Relaxed structures from a DFT study of these cases:
- the reaction butanal → C4H8O* (in which the surface's Si-N bond parts) on amorphous Si3N4 with 4.3 NH2 and 4.3 NH per nm²
- the reaction NH2* + butanal → N=C4H8* + H2O on amorphous Si3N4 with 4.3 NH2 and 4.3 NH per nm²
- the reaction N-H* + butanal → N-(butanal·H)* on amorphous Si3N4 with 4.3 NH2 and 4.3 NH per nm²
- butanal adsorbed on amorphous Si3N4 with 4.3 NH2 and 4.3 NH per nm²

They can include metastable forms and reference structures, such as a clean host or a free molecule. Learned potentials proposed many of the starting structures, and made any amorphous part.

A slab (H28N46Si31), relaxed in r2SCAN+rVV10 with the first 39 atoms held:
105
Lattice="10.7284 0 0 0.5929 10.8538 0 0 0 30" pbc="T T F"
H 2.188 4.547 6
H 5.754 2.33 6.18
H 10.494 4.261 6.169
H 3.997 7.335 6.398
H 6.981 8.052 6.417
H 3.483 2.948 6.589
H 6.258 10.457 6.727
H 5.228 4.859 6.786
Si 1.007 4.577 6.898
H 1.956 8.568 7.009
H 10.335 1.802 7.178
N 3.734 6.919 7.282
Si 5.192 1.868 7.478
N 3.711 2.662 7.536
N 8.811 6.255 7.483
H 2.967 10.382 7.474
N 5.474 0.144 7.553
H 8.732 0.884 7.606
H 11.187 8.916 7.608
N 0.959 6.191 7.706
Si 7.428 7.49 7.714
N 8.138 0.096 7.828
Si 4.791 5.75 7.882
Si 2.231 7.385 7.867
N 10.335 8.554 8.019
N 1.193 3.546 8.275
Si 10.277 6.88 8.401
N 3.258 10.443 8.433
Si 10.619 2.415 8.501
N 6.178 6.616 8.522
Si 6.697 0.455 8.707
N 6.376 2.136 8.839
Si 2.889 3.427 8.774
Si 9.291 9.658 8.783
Si 8.696 4.95 8.914
N 7.897 8.588 8.904
N 9.094 3.269 8.985
N 3.942 4.813 9.137
N 2.371 7.853 9.543
Si 2.262 0.795 9.617
N 0.54 1.137 9.561
Si 3.485 9.262 9.629
Si 7.499 3.027 9.839
N 9.796 5.969 9.783
N 7.277 4.74 9.897
N 3.079 2.261 9.997
N 4.979 8.625 9.998
Si 6.638 8.918 10.039
Si 6.423 6.198 10.215
N 7.103 10.531 10.344
N 9.649 10.523 10.317
Si 3.922 5.091 10.826
N 3.427 10.559 10.808
Si 10.532 0.269 10.905
Si 1.964 7.062 11.103
N 7.034 7.589 11.097
N 5.012 6.282 11.248
N 2.298 5.338 11.285
Si 10.029 5.745 11.439
N 7.795 2.452 11.458
Si 8.427 10.339 11.509
Si 3.655 2.448 11.623
N 4.641 3.788 11.597
Si 4.702 7.943 11.612
N 0.962 9.674 11.609
N 10.51 4.11 11.784
N 11.108 7.046 11.761
N 3.035 7.985 12.144
N 4.74 1.268 12.247
N 10.504 1.355 12.277
Si 9.448 2.757 12.271
Si 4.376 10.703 12.267
Si 1.427 4.237 12.368
Si 10.635 8.571 12.421
N 8.958 8.86 12.373
Si 6.455 1.771 12.543
H 5.109 4.004 12.473
N 8.734 6.031 12.52
Si 7.915 7.511 12.542
N 2.221 2.706 12.577
N 5.264 9.275 12.584
Si 2.142 9.358 12.835
N 7.39 0.386 12.901
H 8.515 5.302 13.188
Si 1.304 1.395 13.276
N 2.942 10.811 13.318
H 5.751 9.114 13.459
H 7.863 10.668 13.724
N 6.214 2.889 13.821
N 9.07 3.215 13.911
N 0.859 8.8 13.875
N 1.291 4.834 13.999
N 7.027 7.628 14.033
H 0.996 5.8 14.073
H 7.024 3.354 14.208
H 6.389 6.868 14.239
H 9.843 3.749 14.299
H 8.879 2.431 14.525
H 5.487 2.694 14.492
H 2.119 4.699 14.566
H 0.971 8.119 14.611
H 7.617 7.773 14.843
N 1.022 1.714 14.929
H 0.588 2.571 15.228
H 0.762 0.932 15.511

A slab (C4H34N46Si31), relaxed in r2SCAN+rVV10 with the first 39 atoms held:
115
Lattice="10.7284 0 0 0.5929 10.8538 0 0 0 30" pbc="T T F"
H 2.188 4.547 6
H 5.754 2.33 6.18
H 10.494 4.261 6.169
H 3.997 7.335 6.398
H 6.981 8.052 6.417
H 3.483 2.948 6.589
H 6.258 10.457 6.727
H 5.228 4.859 6.786
Si 1.007 4.577 6.898
H 1.956 8.568 7.009
H 10.335 1.802 7.178
N 3.734 6.919 7.282
Si 5.192 1.868 7.478
N 3.711 2.662 7.536
N 8.811 6.255 7.483
H 2.967 10.382 7.474
N 5.474 0.144 7.553
H 8.732 0.884 7.606
H 11.187 8.916 7.608
N 0.959 6.191 7.706
Si 7.428 7.49 7.714
N 8.138 0.096 7.828
Si 4.791 5.75 7.882
Si 2.231 7.385 7.867
N 10.335 8.554 8.019
N 1.193 3.546 8.275
Si 10.277 6.88 8.401
N 3.258 10.443 8.433
Si 10.619 2.415 8.501
N 6.178 6.616 8.522
Si 6.697 0.455 8.707
N 6.376 2.136 8.839
Si 2.889 3.427 8.774
Si 9.291 9.658 8.783
Si 8.696 4.95 8.914
N 7.897 8.588 8.904
N 9.094 3.269 8.985
N 3.942 4.813 9.137
N 2.371 7.853 9.543
Si 2.261 0.794 9.615
N 0.539 1.135 9.557
Si 3.484 9.261 9.63
Si 7.496 3.029 9.839
N 9.801 5.962 9.788
N 7.274 4.741 9.892
N 3.079 2.259 9.995
N 4.979 8.627 10
Si 6.638 8.917 10.039
Si 6.423 6.199 10.216
N 7.101 10.531 10.344
N 9.644 10.519 10.316
Si 3.917 5.099 10.823
N 3.422 10.559 10.811
Si 10.524 0.267 10.895
Si 1.961 7.067 11.1
N 7.036 7.59 11.099
N 5.012 6.284 11.248
N 2.29 5.347 11.263
Si 10.037 5.742 11.45
N 7.787 2.459 11.459
Si 8.423 10.338 11.511
Si 3.654 2.449 11.619
N 4.634 3.793 11.595
Si 4.7 7.944 11.615
N 0.96 9.681 11.613
N 10.527 4.114 11.83
N 11.108 7.053 11.761
N 3.033 7.993 12.139
N 4.738 1.269 12.241
N 10.487 1.359 12.261
Si 9.436 2.772 12.276
Si 4.376 10.706 12.266
Si 1.466 4.265 12.394
Si 10.635 8.574 12.424
N 8.957 8.863 12.377
Si 6.448 1.776 12.544
H 5.082 4.025 12.475
N 8.725 6.022 12.514
Si 7.918 7.508 12.543
N 2.221 2.698 12.57
N 5.258 9.277 12.589
Si 2.143 9.362 12.833
N 7.383 0.389 12.898
Si 1.279 1.399 13.213
H 8.584 5.323 13.235
N 2.936 10.827 13.32
H 5.768 9.12 13.452
H 7.861 10.676 13.725
N 6.192 2.861 13.84
N 9.01 3.176 13.916
N 0.863 8.804 13.878
N 1.608 4.963 13.96
N 7.033 7.636 14.036
H 1.235 5.889 14.104
H 6.929 3.439 14.213
H 6.391 6.882 14.251
H 8.605 2.382 14.403
H 5.367 2.787 14.411
H 9.869 3.382 14.423
H 0.981 8.114 14.605
H 1.408 4.352 14.741
N 0.787 1.865 14.818
H 7.62 7.797 14.844
H 1.227 0.054 15.72
C 0.833 1.081 15.811
H 9.017 0.8 16.711
C 0.296 1.432 17.16
H 10.783 2.497 17.195
H 10.625 10.381 17.354
C 9.781 0.587 17.466
H 1.058 1.223 17.922
C 9.228 0.849 18.859
H 8.948 1.898 18.979
H 8.342 0.243 19.056
H 9.971 0.616 19.625

A slab (C4H34N46Si31), relaxed in r2SCAN+rVV10 with the first 39 atoms held:
115
Lattice="10.7284 0 0 0.5929 10.8538 0 0 0 30" pbc="T T F"
H 2.188 4.547 6
H 5.754 2.33 6.18
H 10.494 4.26 6.169
H 3.997 7.335 6.398
H 6.981 8.052 6.418
H 3.483 2.948 6.589
H 6.258 10.457 6.727
H 5.228 4.858 6.786
Si 1.007 4.578 6.898
H 1.956 8.568 7.009
H 10.335 1.802 7.178
N 3.734 6.919 7.282
Si 5.192 1.868 7.478
N 3.711 2.662 7.536
N 8.811 6.255 7.483
H 2.967 10.382 7.474
N 5.474 0.144 7.553
H 8.732 0.884 7.606
H 11.187 8.916 7.608
N 0.959 6.191 7.706
Si 7.428 7.49 7.714
N 8.138 0.096 7.828
Si 4.791 5.75 7.882
Si 2.231 7.385 7.867
N 10.335 8.554 8.019
N 1.193 3.546 8.275
Si 10.277 6.88 8.401
N 3.258 10.443 8.433
Si 10.619 2.415 8.501
N 6.178 6.616 8.522
Si 6.696 0.455 8.708
N 6.376 2.136 8.839
Si 2.89 3.427 8.774
Si 9.291 9.658 8.783
Si 8.696 4.95 8.914
N 7.897 8.588 8.904
N 9.094 3.269 8.985
N 3.942 4.813 9.137
N 2.371 7.853 9.543
Si 2.261 0.795 9.615
N 0.539 1.136 9.559
Si 3.484 9.261 9.63
Si 7.496 3.029 9.838
N 9.801 5.961 9.788
N 7.274 4.74 9.891
N 3.08 2.259 9.994
N 4.979 8.627 10
Si 6.638 8.917 10.039
Si 6.423 6.199 10.215
N 7.101 10.53 10.345
N 9.643 10.518 10.316
Si 3.917 5.099 10.823
N 3.422 10.559 10.81
Si 10.524 0.266 10.896
Si 1.961 7.068 11.1
N 7.037 7.589 11.098
N 5.012 6.284 11.248
N 2.29 5.347 11.262
Si 10.037 5.741 11.449
N 7.788 2.459 11.458
Si 8.423 10.337 11.511
Si 3.654 2.449 11.618
N 4.633 3.794 11.595
Si 4.699 7.944 11.615
N 0.959 9.68 11.613
N 10.527 4.113 11.829
N 11.107 7.053 11.761
N 3.032 7.993 12.139
N 4.738 1.269 12.241
N 10.486 1.356 12.265
Si 9.435 2.771 12.275
Si 4.375 10.707 12.265
Si 1.466 4.264 12.391
Si 10.634 8.573 12.425
N 8.956 8.862 12.378
Si 6.449 1.776 12.543
H 5.082 4.023 12.476
N 8.726 6.021 12.514
Si 7.917 7.506 12.543
N 2.219 2.696 12.566
N 5.258 9.277 12.589
Si 2.142 9.362 12.834
N 7.383 0.389 12.898
Si 1.277 1.398 13.215
H 8.583 5.322 13.235
N 2.936 10.827 13.319
H 5.765 9.12 13.453
H 7.864 10.678 13.727
N 6.195 2.865 13.835
N 9.015 3.171 13.918
N 0.862 8.804 13.878
N 1.609 4.961 13.958
N 7.028 7.63 14.034
H 1.239 5.89 14.098
H 6.939 3.433 14.212
H 6.383 6.876 14.241
H 8.619 2.372 14.405
H 5.381 2.778 14.421
H 9.876 3.381 14.418
H 0.979 8.117 14.608
H 1.391 4.351 14.734
N 0.821 1.881 14.826
H 7.616 7.779 14.844
H 1.423 0.138 15.764
C 0.989 1.148 15.844
H 9.849 3.018 16.766
H 0.724 3.689 16.946
C 0.629 1.569 17.236
C 10.758 2.958 17.372
H 10.673 0.81 17.642
H 1.534 1.475 17.853
C 10.448 3.313 18.819
H 10.016 4.312 18.901
H 9.737 2.607 19.254
H 0.623 3.29 19.432

A slab (C4H36N46OSi31), relaxed in r2SCAN+rVV10 with the first 39 atoms held:
118
Lattice="10.7284 0 0 0.5929 10.8538 0 0 0 30" pbc="T T F"
H 2.188 4.547 6
H 5.754 2.33 6.18
H 10.494 4.26 6.169
H 3.997 7.335 6.398
H 6.981 8.052 6.418
H 3.483 2.948 6.589
H 6.258 10.457 6.727
H 5.228 4.858 6.786
Si 1.007 4.578 6.898
H 1.956 8.568 7.009
H 10.335 1.802 7.178
N 3.734 6.919 7.282
Si 5.192 1.868 7.478
N 3.711 2.662 7.536
N 8.811 6.255 7.483
H 2.967 10.382 7.474
N 5.474 0.144 7.553
H 8.732 0.884 7.606
H 11.187 8.916 7.608
N 0.959 6.191 7.706
Si 7.428 7.49 7.714
N 8.138 0.096 7.828
Si 4.791 5.75 7.882
Si 2.231 7.385 7.867
N 10.335 8.554 8.019
N 1.193 3.546 8.275
Si 10.277 6.88 8.401
N 3.258 10.443 8.433
Si 10.619 2.415 8.501
N 6.178 6.616 8.522
Si 6.696 0.455 8.708
N 6.376 2.136 8.839
Si 2.89 3.427 8.774
Si 9.291 9.658 8.783
Si 8.696 4.95 8.914
N 7.897 8.588 8.904
N 9.094 3.269 8.985
N 3.942 4.813 9.137
N 2.371 7.853 9.543
Si 2.26 0.793 9.615
N 0.539 1.144 9.571
Si 3.486 9.261 9.627
Si 7.493 3.03 9.842
N 9.805 5.953 9.788
N 7.274 4.742 9.893
N 3.093 2.251 9.979
N 4.978 8.623 10.001
Si 6.638 8.917 10.041
Si 6.426 6.202 10.217
N 7.1 10.531 10.343
N 9.642 10.527 10.319
Si 3.924 5.098 10.821
N 3.423 10.554 10.805
Si 10.521 0.276 10.909
Si 1.957 7.076 11.098
N 7.041 7.59 11.098
N 2.302 5.352 11.28
N 5.014 6.285 11.253
N 7.776 2.467 11.469
Si 10.03 5.751 11.455
Si 8.419 10.345 11.513
Si 3.656 2.445 11.602
N 4.638 3.79 11.59
Si 4.696 7.946 11.617
N 0.962 9.686 11.61
N 11.1 7.066 11.741
N 10.511 4.119 11.86
N 4.735 1.266 12.225
N 3.027 7.989 12.151
N 10.476 1.356 12.291
Si 9.416 2.765 12.294
Si 4.373 10.707 12.26
Si 1.451 4.255 12.366
Si 10.632 8.581 12.42
N 8.954 8.871 12.38
N 2.206 2.697 12.514
H 5.078 4.01 12.478
N 8.724 6.032 12.523
Si 7.915 7.517 12.549
Si 6.431 1.777 12.555
N 5.258 9.278 12.586
Si 2.137 9.374 12.84
N 7.373 0.393 12.9
Si 1.288 1.418 13.234
H 8.575 5.324 13.234
N 2.94 10.836 13.308
H 5.751 9.119 13.459
H 7.852 10.679 13.727
N 6.138 2.833 13.867
N 8.975 3.186 13.926
H 1.919 5.953 13.91
N 0.855 8.811 13.875
N 1.576 4.999 13.951
N 7.03 7.643 14.04
H 6.818 3.47 14.246
H 6.409 6.877 14.272
H 8.451 2.453 14.393
H 5.29 2.739 14.409
H 9.837 3.283 14.459
H 0.734 4.994 14.514
H 0.954 8.136 14.618
N 0.825 1.905 14.826
H 7.611 7.837 14.845
H 2.558 3.661 14.94
H 10.756 1.389 15.181
O 2.901 2.87 15.413
H 2.852 0.318 15.809
C 1.797 2.159 15.908
C 2.314 0.891 16.57
H 1.271 2.767 16.668
H 1.452 0.285 16.873
H 4.035 1.804 17.458
H 4.931 10.173 17.652
C 3.208 1.163 17.771
C 4.342 10.732 18.384
H 2.648 1.727 18.526
H 3.53 10.08 18.717
H 4.388 0.078 19.246
